Relaxed structures from a DFT study of these cases:
- methoxo(methyl)bis(methylcyclopentadienyl)hafnium adsorbed on a full inhibitor layer of acetylacetone (enol) (bound by Hacac + OH* → C5H7O2* + H2O; 3.3 per nm²) on amorphous HfO2 with 6.7 OH per nm²
- the reaction [C5H7O2]* + Hf(MeCp)2Me(OMe) → Me* + [C5H7O2]Hf(MeCp)2(OMe)* (Hf(MeCp)2Me(OMe) = methoxo(methyl)bis(methylcyclopentadienyl)hafnium) at a full inhibitor layer of acetylacetone (enol) (bound by Hacac + OH* → C5H7O2* + H2O; 3.3 per nm²) on amorphous HfO2 with 6.7 OH per nm²
- the reaction O-H* + Hf(MeCp)2Me(OMe) → O-Hf(MeCp)2(OMe)* + CH4 (Hf(MeCp)2Me(OMe) = methoxo(methyl)bis(methylcyclopentadienyl)hafnium) at a full inhibitor layer of acetylacetone (enol) (bound by Hacac + OH* → C5H7O2* + H2O; 3.3 per nm²) on amorphous HfO2 with 6.7 OH per nm²
- the reaction O-H* + Hf(MeCp)2Me(OMe) → O-Hf(MeCp)2Me* + MeOH (Hf(MeCp)2Me(OMe) = methoxo(methyl)bis(methylcyclopentadienyl)hafnium) at a full inhibitor layer of acetylacetone (enol) (bound by Hacac + OH* → C5H7O2* + H2O; 3.3 per nm²) on amorphous HfO2 with 6.7 OH per nm²
- methoxo(methyl)bis(methylcyclopentadienyl)hafnium adsorbed on a full inhibitor layer of acetylacetone (enol) (bound by Hacac + OH* → C5H7O2* + H2O; 3.3 per nm²), less one molecule per cell, on amorphous HfO2 with 6.7 OH per nm²
- the reaction O-H* + Hf(MeCp)2Me(OMe) → O-Hf(MeCp)2(OMe)* + CH4 (Hf(MeCp)2Me(OMe) = methoxo(methyl)bis(methylcyclopentadienyl)hafnium) at a full inhibitor layer of acetylacetone (enol) (bound by Hacac + OH* → C5H7O2* + H2O; 3.3 per nm²), less one molecule per cell, on amorphous HfO2 with 6.7 OH per nm²
- the reaction O-H* + Hf(MeCp)2Me(OMe) → O-Hf(MeCp)2Me* + MeOH (Hf(MeCp)2Me(OMe) = methoxo(methyl)bis(methylcyclopentadienyl)hafnium) at a full inhibitor layer of acetylacetone (enol) (bound by Hacac + OH* → C5H7O2* + H2O; 3.3 per nm²), less one molecule per cell, on amorphous HfO2 with 6.7 OH per nm²
- the reaction [C5H7O2]* + Hf(MeCp)2Me(OMe) → Me* + [C5H7O2]Hf(MeCp)2(OMe)* (Hf(MeCp)2Me(OMe) = methoxo(methyl)bis(methylcyclopentadienyl)hafnium) at a full inhibitor layer of acetylacetone (enol) (bound by Hacac + OH* → C5H7O2* + H2O; 3.3 per nm²), less one molecule per cell, on amorphous HfO2 with 6.7 OH per nm²

They can include metastable forms and reference structures, such as a clean host or a free molecule. Learned potentials proposed many of the starting structures, and made any amorphous part.

A slab (C33H54Hf29O67), relaxed in r2SCAN+rVV10 with the first 49 atoms held:
183
Lattice="11.0452 0 0 -0.3012 10.8186 0 0 0 35" pbc="T T F"
H 3.936 6.808 6
O 4.147 7.473 6.655
H 0.503 1.544 7.021
H 2.618 3.776 7.005
O 1.034 0.885 7.479
O 1.971 3.436 7.627
H 6.892 8.544 7.691
O 1.544 9.102 7.869
O 9.528 8.735 8.066
Hf 3.057 7.979 8.209
H 4.377 10.627 8.22
O 2.018 6.307 8.3
O 4.565 9.685 8.311
O 6.901 8.257 8.61
Hf -0.088 9.996 8.559
O 10.165 4.413 8.75
Hf 2.333 1.742 8.914
O 4.261 1.958 8.916
Hf 1.026 4.792 8.981
H 6.879 6.044 8.958
O 9.872 0.572 9.287
O 6.962 5.309 9.578
O 7.571 2.533 9.751
Hf 8.725 8.243 9.782
O 1.72 0.124 9.932
Hf 5.617 9.168 10.042
O 1.548 3.061 10.13
Hf 8.717 4.309 10.109
O 3.958 7.954 10.117
Hf 5.618 2.347 10.356
O 9.403 6.454 10.389
O 10.53 9.066 10.431
O 5.564 0.263 10.567
Hf 8.797 1.012 10.78
O 7.66 9.826 10.836
O 0.983 5.385 10.872
O 5.046 4.194 10.951
O 6.887 7.56 10.973
O 9.74 2.813 11.216
Hf 6.206 5.764 11.69
O 1.466 8.172 11.661
Hf 0.733 10.249 11.7
Hf -0.152 6.857 11.828
Hf 0.517 3.438 11.92
O 7.726 4.499 11.956
O 4.279 2.079 12.061
O 6.846 1.814 12.203
Hf 3.387 7.977 12.179
O 5.192 9.052 12.168
O 9.997 0.161 12.213
O 1.025 1.488 12.348
O 4.151 6.144 12.367
O 2.817 10.173 12.609
Hf 5.203 0.323 12.678
Hf 4.011 3.957 12.734
O 10.318 5.054 12.661
O 9.382 8.114 12.765
Hf 7.341 8.691 12.786
O 2.056 4.11 13.139
O 6.738 6.876 13.457
Hf 7.397 3.223 13.607
O 5.748 4.379 13.605
O 6.664 10.442 13.608
O 0.45 9.875 13.699
Hf 10.714 1.049 13.926
O 0.421 6.916 13.922
O 8.813 1.8 14.187
O -0.044 3.112 14.172
O 3.101 8.103 14.319
O 4.375 0.373 14.586
O 3.791 3.001 14.59
O 8.283 4.819 14.667
Hf 10.352 5.114 14.681
Hf 10.117 8.582 14.678
Hf 2.262 10.165 14.682
O 7.956 8.611 14.898
O 1.506 1.122 15.012
Hf 1.86 3.169 15.046
O 6.484 1.987 15.175
Hf 7.9 0.322 15.25
Hf 7.567 6.609 15.339
O 9.569 10.514 15.274
Hf 1.897 7.013 15.48
O 1.206 5.038 15.615
O 9.622 6.832 15.619
H 4.966 6.995 15.598
H 5.276 4.387 15.857
O 0.963 8.691 15.885
Hf 4.664 1.85 16.011
O 5.625 6.613 16.196
O 6.269 10.233 16.622
O 5.041 4.018 16.723
O 9.907 4.229 16.668
O 2.992 10.809 16.73
O 2.716 2.606 16.873
O 3.057 6.53 17.035
O 8.525 1.256 17.12
H 0.731 0.498 17.203
O 7.762 6.371 17.467
H 2.894 3.194 17.626
H 0.679 9.684 17.748
C 10.244 4.534 17.837
C 6.492 9.889 17.836
C 2.692 0.14 17.868
Hf 4.568 5.703 17.949
O 5.289 1.502 18.036
H 0.549 2.874 17.974
H 6.047 7.885 18.014
H 4.603 8.915 17.973
C 0.93 10.721 17.972
C 8.475 0.798 18.292
H 1.244 4.46 18.322
C 5.612 8.821 18.378
C 0.361 3.829 18.459
C 8.553 6.335 18.472
C 7.463 10.461 18.648
C 9.656 5.518 18.658
O 3.517 4.116 18.936
H 0.873 0.174 18.962
C 3.4 0.494 19.005
C 4.71 0.985 19.041
H 10.259 1.445 19.244
H 8.972 2.633 19.198
O 6.171 4.861 19.206
H 8.336 8.299 19.213
C 9.183 1.576 19.356
H 0.216 3.69 19.529
H 1.312 8.192 19.489
H 5.602 8.777 19.462
H 10.142 5.637 19.619
C 8.233 7.281 19.591
H 7.512 10.144 19.679
O 4.151 6.569 19.792
H 2.897 0.354 19.946
H 2.005 2.358 19.908
H 7.199 7.142 19.91
C 3.694 3.633 20.116
H 3.723 9.381 20.119
C 5.481 0.9 20.323
H 6.326 1.581 20.307
C 6.076 4.3 20.328
H 8.893 1.276 20.363
H 8.895 7.156 20.445
H 0.311 9.324 20.403
H 5.557 10.702 20.428
H 8.182 4.043 20.461
C 0.955 8.444 20.49
C 2.564 2.843 20.7
H 0.333 7.623 20.848
C 4.862 3.801 20.851
C 7.331 4.144 21.13
C 3.38 9.181 21.116
H 4.845 1.081 21.186
H 1.887 3.507 21.238
H 1.068 5.286 21.189
H 2.915 2.105 21.421
C 2.087 8.696 21.435
Hf 3.722 6.89 21.647
H 7.483 5.057 21.71
H 4.914 3.307 21.812
H 7.283 3.312 21.833
H 9.661 5.786 21.986
C 1.297 5.427 22.24
H 6.534 7.042 22.218
C 4.149 9.235 22.305
H 5.184 9.527 22.389
H 3.32 4.518 22.579
C 5.655 6.657 22.75
C 2.069 8.474 22.836
C 2.584 5.254 22.886
H 5.826 5.592 22.938
C 9.985 6.147 22.963
H 9.807 7.23 22.991
C 0.37 5.799 23.207
H 1.245 8.061 23.394
C 3.324 8.806 23.368
H 9.327 5.704 23.716
H 5.632 7.153 23.723
C 2.367 5.515 24.278
H 3.621 8.687 24.398
C 1.035 5.839 24.463
H 3.124 5.433 25.046
H 0.569 6.107 25.403

A slab (C20H38Hf28O67), relaxed in r2SCAN+rVV10 with the first 49 atoms held:
153
Lattice="11.0452 0 0 -0.3012 10.8186 0 0 0 30" pbc="T T F"
H 3.936 6.808 6
O 4.147 7.473 6.655
H 0.503 1.544 7.021
H 2.618 3.776 7.005
O 1.034 0.885 7.479
O 1.971 3.436 7.627
H 6.892 8.544 7.691
O 1.544 9.102 7.87
O 9.528 8.735 8.066
Hf 3.057 7.979 8.209
H 4.377 10.627 8.22
O 2.018 6.307 8.3
O 4.565 9.685 8.312
O 6.901 8.257 8.61
Hf -0.088 9.996 8.559
O 10.165 4.413 8.75
Hf 2.333 1.742 8.914
O 4.261 1.958 8.916
Hf 1.026 4.792 8.981
H 6.879 6.044 8.958
O 9.872 0.572 9.287
O 6.962 5.309 9.578
O 7.571 2.533 9.751
Hf 8.725 8.243 9.782
O 1.72 0.124 9.932
Hf 5.617 9.168 10.042
O 1.548 3.061 10.13
Hf 8.717 4.309 10.109
O 3.958 7.954 10.117
Hf 5.618 2.347 10.356
O 9.403 6.454 10.389
O 10.53 9.066 10.431
O 5.564 0.263 10.567
Hf 8.797 1.012 10.78
O 7.66 9.826 10.836
O 0.983 5.385 10.872
O 5.046 4.194 10.951
O 6.887 7.56 10.973
O 9.74 2.813 11.216
Hf 6.206 5.764 11.69
O 1.466 8.172 11.661
Hf 0.733 10.249 11.7
Hf -0.152 6.857 11.828
Hf 0.517 3.438 11.92
O 7.726 4.499 11.956
O 4.279 2.079 12.061
O 6.846 1.814 12.203
Hf 3.387 7.977 12.179
O 5.192 9.052 12.168
O 9.998 0.165 12.216
O 1.021 1.501 12.371
O 4.15 6.145 12.375
O 10.28 5.035 12.578
O 2.809 10.189 12.618
Hf 5.186 0.323 12.69
Hf 3.998 3.958 12.749
O 9.379 8.114 12.752
Hf 7.329 8.689 12.796
O 2.02 4.152 13.184
O 6.777 6.856 13.491
Hf 7.384 3.201 13.63
O 5.749 4.351 13.581
O 6.631 10.441 13.639
O 0.447 9.87 13.698
Hf 10.691 1.037 13.941
O 0.404 6.88 13.855
O 10.946 3.108 14.203
O 8.782 1.744 14.252
O 3.043 8.121 14.291
Hf 10.325 5.117 14.539
O 4.348 0.362 14.622
O 3.752 2.992 14.594
O 8.342 4.736 14.715
Hf 10.092 8.584 14.665
Hf 2.249 10.163 14.695
O 7.946 8.66 14.865
O 1.486 1.119 15.051
Hf 1.826 3.169 15.088
Hf 7.883 0.241 15.314
O 6.488 1.969 15.261
O 9.582 10.487 15.27
Hf 7.546 6.646 15.425
Hf 1.823 6.979 15.409
O 9.619 6.786 15.556
O 1.012 5.003 15.687
H 4.97 7.262 15.7
O 0.926 8.657 15.87
Hf 4.624 1.874 16.039
O 5.623 6.822 16.263
H 6.079 4.079 16.642
O 6.203 10.256 16.712
O 5.123 3.956 16.787
O 3.083 6.496 16.808
O 3.327 0.081 16.878
O 2.709 2.717 16.886
O 7.427 5.24 17.082
O 8.704 0.918 17.261
O 8.07 7.8 17.369
H 0.466 10.604 17.538
H 2.87 3.309 17.674
Hf 4.516 5.656 17.787
H 4.427 8.88 17.79
H 8.771 3.015 17.855
C 8.252 5.034 18.04
C 6.244 9.996 17.963
C 2.789 0.136 18.053
O 5.252 1.667 18.088
H 1.324 9.181 18.071
C 8.887 7.373 18.229
C 1.202 10.247 18.266
H 9.868 9.247 18.384
C 8.527 0.531 18.456
C 9.085 6.019 18.541
C 5.236 9.045 18.497
C 8.28 3.662 18.587
H 7.263 3.275 18.694
H 5.762 8.103 18.675
O 3.357 4.302 18.794
C 7.185 10.514 18.848
C 9.672 8.383 19.013
C 3.355 0.787 19.149
C 4.572 1.472 19.139
H 10.284 1.613 19.067
H 2.591 4.689 19.226
H 9.803 5.758 19.307
H 0.834 10.402 19.277
O 5.906 5.758 19.402
O 3.487 6.939 19.358
H 10.611 7.96 19.37
C 9.519 0.974 19.502
H 8.816 3.614 19.531
H 4.841 9.386 19.453
H 9.996 0.1 19.947
H 9.087 8.716 19.874
H 7.116 10.218 19.887
H 2.817 0.732 20.085
H 9.011 1.503 20.311
H 5.072 3.112 20.349
C 5.144 2.022 20.409
H 6.2 1.75 20.471
C 3.713 7.182 20.572
C 5.879 6.033 20.652
H 2.75 9.047 20.842
H 7.971 5.954 20.987
H 1.698 7.664 21.081
H 4.613 1.676 21.294
C 4.847 6.727 21.271
C 2.702 8.044 21.276
H 7.12 4.474 21.379
C 7.06 5.564 21.445
H 4.934 6.948 22.326
H 2.875 8.109 22.349
H 7.003 5.862 22.49

A slab (C34H58Hf29O68), relaxed in r2SCAN+rVV10 with the first 49 atoms held:
189
Lattice="11.0452 0 0 -0.3012 10.8186 0 0 0 35" pbc="T T F"
H 3.936 6.808 6
O 4.147 7.473 6.655
H 0.503 1.544 7.021
H 2.618 3.776 7.005
O 1.034 0.885 7.479
O 1.971 3.436 7.627
H 6.892 8.544 7.691
O 1.544 9.102 7.869
O 9.528 8.735 8.066
Hf 3.057 7.979 8.209
H 4.377 10.627 8.22
O 2.018 6.307 8.3
O 4.565 9.685 8.311
O 6.901 8.257 8.61
Hf -0.088 9.996 8.559
O 10.165 4.413 8.75
Hf 2.333 1.742 8.914
O 4.261 1.958 8.916
Hf 1.026 4.792 8.981
H 6.879 6.044 8.958
O 9.872 0.572 9.287
O 6.962 5.309 9.578
O 7.571 2.533 9.751
Hf 8.725 8.243 9.782
O 1.72 0.124 9.932
Hf 5.617 9.168 10.042
O 1.548 3.061 10.13
Hf 8.717 4.309 10.109
O 3.958 7.954 10.117
Hf 5.618 2.347 10.356
O 9.403 6.454 10.389
O 10.53 9.066 10.431
O 5.564 0.263 10.567
Hf 8.797 1.012 10.78
O 7.66 9.826 10.836
O 0.983 5.385 10.872
O 5.046 4.194 10.951
O 6.887 7.56 10.973
O 9.74 2.813 11.216
Hf 6.206 5.764 11.69
O 1.466 8.172 11.661
Hf 0.733 10.249 11.7
Hf -0.152 6.857 11.828
Hf 0.517 3.438 11.92
O 7.726 4.499 11.956
O 4.279 2.079 12.061
O 6.846 1.814 12.203
Hf 3.387 7.977 12.179
O 5.192 9.052 12.168
O 9.992 0.159 12.217
O 1.016 1.498 12.36
O 4.154 6.138 12.4
O 10.284 5.05 12.574
O 2.81 10.17 12.605
Hf 5.184 0.313 12.686
O 9.405 8.124 12.742
Hf 4.029 3.938 12.783
Hf 7.347 8.7 12.771
O 2.047 4.118 13.203
O 6.858 6.841 13.4
Hf 7.408 3.193 13.63
O 5.76 4.325 13.616
O 6.628 10.456 13.593
O 0.457 9.888 13.714
Hf 10.682 1.044 13.938
O 0.437 6.898 13.882
O 10.929 3.128 14.163
O 8.772 1.711 14.272
O 3.061 8.121 14.329
Hf 10.293 5.16 14.539
O 4.315 0.382 14.595
O 3.737 3.005 14.748
O 8.338 4.701 14.719
Hf 10.089 8.558 14.663
Hf 2.24 10.159 14.692
O 7.945 8.709 14.83
O 1.438 1.195 15.054
Hf 1.786 3.204 15.076
H 4.892 7.358 15.149
Hf 7.906 0.148 15.287
O 6.488 1.961 15.261
O 9.618 10.482 15.299
Hf 7.403 6.606 15.387
O 9.572 6.8 15.535
Hf 1.879 6.945 15.483
O 0.968 5.021 15.661
O 5.495 6.939 15.773
O 0.956 8.613 15.901
Hf 4.727 1.816 16.069
O 5.969 10.272 16.445
O 3.02 0.18 16.749
H 5.752 4.239 16.871
O 7.081 5.12 16.942
O 4.923 3.733 17.068
O 2.895 6.257 17.065
H 0.326 0.525 17.172
O 2.506 3.161 17.162
O 8.478 0.76 17.311
O 7.876 7.646 17.277
H 3.906 9.23 17.363
H 5.037 7.91 17.518
H 0.473 9.708 17.486
H 10.382 2.732 17.625
C 5.914 9.8 17.639
H 1.873 2.731 17.749
C 2.329 0.263 17.852
C 4.78 8.899 17.918
C 0.593 10.719 17.866
H 7.989 2.777 17.988
C 7.783 4.872 17.982
H 10.559 8.031 17.99
H 0.279 4.193 18.086
C 8.694 7.126 18.098
O 4.996 1.289 18.169
Hf 3.536 4.835 18.221
C 8.158 0.25 18.434
C 10.867 3.274 18.44
C 8.703 5.784 18.479
C 7.577 3.554 18.636
C 6.844 10.142 18.617
H 6.514 3.341 18.733
C 9.726 8.01 18.703
H 9.361 9.028 18.814
H 0.566 2.64 18.927
H 0.186 10.804 18.871
C 2.922 0.626 19.042
H 4.545 8.823 18.973
C 4.301 0.879 19.137
O 5.052 6.005 19.057
H 10.127 3.525 19.189
H 9.387 5.492 19.259
H 9.794 1.261 19.389
H 6.777 7.827 19.404
H 8.059 3.519 19.611
H 10.102 7.601 19.637
H 1.145 8.282 19.645
H 6.702 9.776 19.617
C 8.904 0.704 19.66
O 2.232 4.987 19.725
H 2.36 0.48 19.955
H 3.605 7.424 20.033
O 4.585 3.489 20.085
C 5.736 6.143 20.136
H 8.262 1.354 20.26
H 8.87 10.67 20.288
C 4.943 0.53 20.436
C 6.405 7.457 20.352
H 5.938 0.948 20.517
H 4.696 10.26 20.507
C 1.578 8.07 20.61
H 5.671 8.172 20.736
C 2.904 7.637 20.82
C 5.312 3.888 21.027
C 5.859 5.182 21.113
O 10.612 5.636 21.126
H 8.572 5.729 21.144
H 7.215 7.385 21.077
H 0.438 1.649 21.214
H 4.307 0.857 21.256
H 10.221 2.869 21.304
H 2.789 2.789 21.404
Hf 1.518 5.629 21.431
H 9.852 8.241 21.571
C 9.409 5.526 21.819
C -0.061 2.349 21.885
H 6.571 2.369 21.864
C 0.944 8.195 21.874
H 10.589 9.805 21.897
H 6.466 5.422 21.975
C 5.715 2.976 22.17
C 2.301 3.345 22.19
H 9.26 4.517 22.23
C 3.095 7.444 22.203
C 10.628 8.741 22.152
H 4.915 2.309 22.473
C 0.928 3.286 22.494
H 10.471 1.768 22.657
H 9.351 6.231 22.66
H 4.002 7.106 22.682
C 1.876 7.79 22.849
H 6.03 3.565 23.03
C 2.903 4.334 23.012
H 3.943 4.612 23.035
H 10.377 8.647 23.209
C 0.682 4.237 23.522
C 1.894 4.862 23.853
H 1.69 7.784 23.912
H 10.77 4.436 23.981
H 2.036 5.612 24.613

A slab (C33H54Hf29O68), relaxed in r2SCAN+rVV10 with the first 49 atoms held:
184
Lattice="11.0452 0 0 -0.3012 10.8186 0 0 0 35" pbc="T T F"
H 3.936 6.808 6
O 4.147 7.473 6.655
H 0.503 1.544 7.021
H 2.618 3.776 7.005
O 1.034 0.885 7.479
O 1.971 3.436 7.627
H 6.892 8.544 7.691
O 1.544 9.102 7.869
O 9.528 8.735 8.066
Hf 3.057 7.979 8.209
H 4.377 10.627 8.22
O 2.018 6.307 8.3
O 4.565 9.685 8.311
O 6.901 8.257 8.61
Hf -0.088 9.996 8.559
O 10.165 4.413 8.75
Hf 2.333 1.742 8.914
O 4.261 1.958 8.916
Hf 1.026 4.792 8.981
H 6.879 6.044 8.958
O 9.872 0.572 9.287
O 6.962 5.309 9.578
O 7.571 2.533 9.751
Hf 8.725 8.243 9.782
O 1.72 0.124 9.932
Hf 5.617 9.168 10.042
O 1.548 3.061 10.13
Hf 8.717 4.309 10.109
O 3.958 7.954 10.117
Hf 5.618 2.347 10.356
O 9.403 6.454 10.389
O 10.53 9.066 10.431
O 5.564 0.263 10.567
Hf 8.797 1.012 10.78
O 7.66 9.826 10.836
O 0.983 5.385 10.872
O 5.046 4.194 10.951
O 6.887 7.56 10.973
O 9.74 2.813 11.216
Hf 6.206 5.764 11.69
O 1.466 8.172 11.661
Hf 0.733 10.249 11.7
Hf -0.152 6.857 11.828
Hf 0.517 3.438 11.92
O 7.726 4.499 11.956
O 4.279 2.079 12.061
O 6.846 1.814 12.203
Hf 3.387 7.977 12.179
O 5.192 9.052 12.168
O 9.996 0.158 12.212
O 1.017 1.5 12.355
O 4.156 6.136 12.402
O 10.284 5.05 12.574
O 2.811 10.171 12.605
Hf 5.188 0.311 12.682
O 9.402 8.127 12.736
Hf 4.03 3.934 12.79
Hf 7.346 8.695 12.77
O 2.051 4.109 13.214
O 6.857 6.836 13.405
Hf 7.415 3.193 13.626
O 5.759 4.315 13.625
O 6.632 10.456 13.583
O 0.461 9.891 13.709
Hf 10.688 1.047 13.932
O 0.435 6.907 13.878
O 10.931 3.13 14.171
O 8.777 1.71 14.256
O 3.06 8.123 14.329
Hf 10.29 5.165 14.538
O 4.326 0.378 14.592
O 8.335 4.697 14.731
Hf 10.09 8.563 14.654
Hf 2.241 10.167 14.69
O 3.731 3 14.79
O 7.943 8.713 14.831
O 1.443 1.199 15.047
Hf 1.78 3.211 15.098
H 4.887 7.354 15.173
Hf 7.915 0.145 15.272
O 6.507 1.959 15.258
O 9.625 10.484 15.287
Hf 7.401 6.601 15.394
O 9.565 6.808 15.515
Hf 1.872 6.958 15.488
O 0.959 5.039 15.658
O 5.502 6.945 15.792
O 0.956 8.633 15.903
Hf 4.757 1.793 16.071
O 5.981 10.298 16.45
O 3.038 0.22 16.745
H 5.738 4.211 16.936
O 7.099 5.133 16.983
O 4.9 3.711 17.1
O 2.9 6.28 17.061
H 0.353 0.703 17.199
O 2.376 3.234 17.227
O 8.517 0.736 17.283
O 7.903 7.643 17.287
H 3.926 9.251 17.356
H 0.421 9.846 17.408
H 5.053 7.932 17.545
C 5.931 9.824 17.646
C 0.895 0.008 17.846
C 2.345 0.314 17.847
H 8.264 2.793 17.816
H 1.709 2.894 17.836
C 7.94 4.865 17.912
C 4.793 8.928 17.926
C 8.788 7.138 18.043
O 5.023 1.286 18.176
Hf 3.526 4.856 18.227
C 8.901 5.774 18.334
H 10.758 7.82 18.315
C 8.194 0.253 18.416
H 9.528 9.095 18.433
C 7.862 3.518 18.528
C 6.866 10.164 18.618
H 6.822 3.233 18.706
C 9.761 8.068 18.691
H 0.499 0.054 18.858
C 2.942 0.644 19.044
H 9.665 5.464 19.034
H 4.547 8.867 18.979
C 4.321 0.885 19.144
O 5.037 6.036 19.059
H 9.746 1.41 19.319
H 6.831 7.83 19.361
H 8.436 3.474 19.453
C 8.974 0.708 19.616
H 6.726 9.81 19.623
O 2.224 4.986 19.723
H 9.79 7.925 19.773
H 1.035 8.386 19.901
H 2.371 0.517 19.953
H 3.529 7.499 19.962
O 4.646 3.507 20.065
C 5.768 6.166 20.107
H 9.128 10.671 20.121
H 8.312 1.191 20.34
H 0.231 2.693 20.308
C 6.436 7.481 20.309
C 4.956 0.543 20.449
H 5.956 0.95 20.526
H 4.696 10.273 20.535
H 5.691 8.205 20.653
C 2.91 7.656 20.827
C 1.575 8.107 20.792
H 8.629 5.803 20.894
C 5.385 3.906 20.998
C 5.942 5.195 21.067
O 10.655 5.723 21.104
H 7.225 7.427 21.057
H 4.324 0.887 21.264
H 0.404 1.336 21.419
C 0.13 2.394 21.356
H 2.989 2.881 21.354
Hf 1.542 5.617 21.452
H 10.123 2.478 21.627
C 9.387 5.5 21.621
H 9.211 4.437 21.843
H 6.63 2.384 21.854
H 6.572 5.435 21.911
H 9.984 8.243 21.876
C 2.394 3.343 22.125
C 1.069 8.12 22.118
C 5.781 3.004 22.151
C 0.994 3.23 22.237
C 3.238 7.354 22.167
H 4.975 2.348 22.464
H 4.185 6.977 22.521
H 9.217 6.062 22.552
C 10.767 8.592 22.552
H 10.724 9.686 22.57
H 6.103 3.603 23.002
C 2.096 7.649 22.959
C 2.853 4.263 23.099
C 0.588 4.065 23.31
H 3.875 4.559 23.272
H 10.618 4.206 23.648
H 10.527 8.239 23.557
C 1.726 4.695 23.844
H 2.026 7.559 24.032
H 1.74 5.376 24.679

A slab (C20H38Hf28O67), relaxed in r2SCAN+rVV10 with the first 49 atoms held:
153
Lattice="11.0452 0 0 -0.3012 10.8186 0 0 0 30" pbc="T T F"
H 3.936 6.808 6
O 4.147 7.473 6.655
H 0.503 1.544 7.021
H 2.618 3.776 7.005
O 1.034 0.885 7.479
O 1.971 3.436 7.627
H 6.892 8.544 7.691
O 1.544 9.102 7.87
O 9.528 8.735 8.066
Hf 3.057 7.979 8.209
H 4.377 10.627 8.22
O 2.018 6.307 8.3
O 4.565 9.685 8.312
O 6.901 8.257 8.61
Hf -0.088 9.996 8.559
O 10.165 4.413 8.75
Hf 2.333 1.742 8.914
O 4.261 1.958 8.916
Hf 1.026 4.792 8.981
H 6.879 6.044 8.958
O 9.872 0.572 9.287
O 6.962 5.309 9.578
O 7.571 2.533 9.751
Hf 8.725 8.243 9.782
O 1.72 0.124 9.932
Hf 5.617 9.168 10.042
O 1.548 3.061 10.13
Hf 8.717 4.309 10.109
O 3.958 7.954 10.117
Hf 5.618 2.347 10.356
O 9.403 6.454 10.389
O 10.53 9.066 10.431
O 5.564 0.263 10.567
Hf 8.797 1.012 10.78
O 7.66 9.826 10.836
O 0.983 5.385 10.872
O 5.046 4.194 10.951
O 6.887 7.56 10.973
O 9.74 2.813 11.216
Hf 6.206 5.764 11.69
O 1.466 8.172 11.661
Hf 0.733 10.249 11.7
Hf -0.152 6.857 11.828
Hf 0.517 3.438 11.92
O 7.726 4.499 11.956
O 4.279 2.079 12.061
O 6.846 1.814 12.203
Hf 3.387 7.977 12.179
O 5.192 9.052 12.168
O 9.989 0.181 12.236
O 1.02 1.501 12.362
O 4.183 6.153 12.37
O 10.279 5.048 12.576
O 2.797 10.193 12.606
Hf 5.175 0.313 12.69
Hf 4.037 3.958 12.79
O 9.398 8.114 12.778
Hf 7.346 8.694 12.787
O 2.043 4.135 13.15
O 6.78 6.867 13.497
Hf 7.409 3.177 13.602
O 5.778 4.328 13.608
O 6.665 10.448 13.594
O 0.44 9.907 13.706
O 0.406 6.864 13.891
Hf 10.732 1.07 13.964
O -0.07 3.152 14.159
O 8.819 1.754 14.298
O 3.01 8.119 14.274
O 4.381 0.21 14.644
O 3.782 2.813 14.568
Hf 10.248 5.131 14.552
O 8.286 4.754 14.717
Hf 10.11 8.597 14.698
Hf 2.221 10.128 14.705
O 7.936 8.695 14.878
Hf 1.862 3.335 15.033
O 1.502 1.235 15.083
O 6.508 1.863 15.153
Hf 7.904 0.191 15.29
O 3.22 5.311 15.3
H 4.963 6.709 15.256
O 9.617 10.501 15.321
Hf 7.505 6.642 15.437
Hf 1.843 6.861 15.369
O 9.568 6.813 15.577
O 0.777 4.983 15.825
O 0.956 8.662 15.842
Hf 4.712 1.764 15.969
O 5.466 6.505 16.063
O 6.086 10.312 16.629
O 5.439 3.706 16.748
H 6.376 3.991 16.707
O 3.151 0.194 16.855
O 2.977 3.138 16.894
Hf 4.067 5.139 17.07
O 7.535 5.172 17.077
H 0.475 0.313 17.346
O 8.574 0.884 17.342
O 2.77 6.881 17.283
O 7.893 7.794 17.355
H 4.067 9.266 17.652
H 0.824 9.574 17.697
H 2.572 2.952 17.751
H 5.285 8.044 17.945
C 6.038 9.985 17.867
C 2.5 0.343 17.959
H 2.629 7.491 18.006
O 5.097 1.576 18.135
C 0.829 10.606 18.052
H 8.657 3.052 18.218
C 8.136 5.081 18.191
C 4.953 9.042 18.24
C 8.686 7.443 18.276
H 9.572 9.38 18.302
C 8.29 0.492 18.513
C 8.097 3.748 18.844
O 5.253 5.885 18.783
C 8.833 6.139 18.753
C 6.933 10.449 18.822
H 7.07 3.373 18.865
O 2.905 4.628 18.877
C 9.514 8.504 18.94
C 3.032 0.989 19.079
C 4.334 1.51 19.135
H 10.518 8.121 19.133
H 0.433 10.687 19.061
H 9.968 1.594 19.291
H 4.73 9.058 19.308
H 9.439 5.969 19.633
C 9.163 0.961 19.654
H 8.519 3.77 19.847
H 9.073 8.787 19.899
H 6.795 10.144 19.852
H 2.429 1.009 19.976
C 2.783 5.162 20.023
C 4.983 6.233 19.969
H 6.593 7.62 20.111
H 9.589 0.1 20.171
H 0.672 5.117 20.158
H 5.059 3.109 20.322
H 8.569 1.511 20.386
C 4.882 2.034 20.43
H 5.851 1.564 20.616
C 3.747 5.994 20.594
C 6.082 6.897 20.746
C 1.528 4.814 20.767
H 1.468 3.728 20.874
H 6.824 6.14 21.013
H 4.215 1.863 21.273
H 3.588 6.365 21.597
H 1.472 5.283 21.747
H 5.715 7.371 21.655
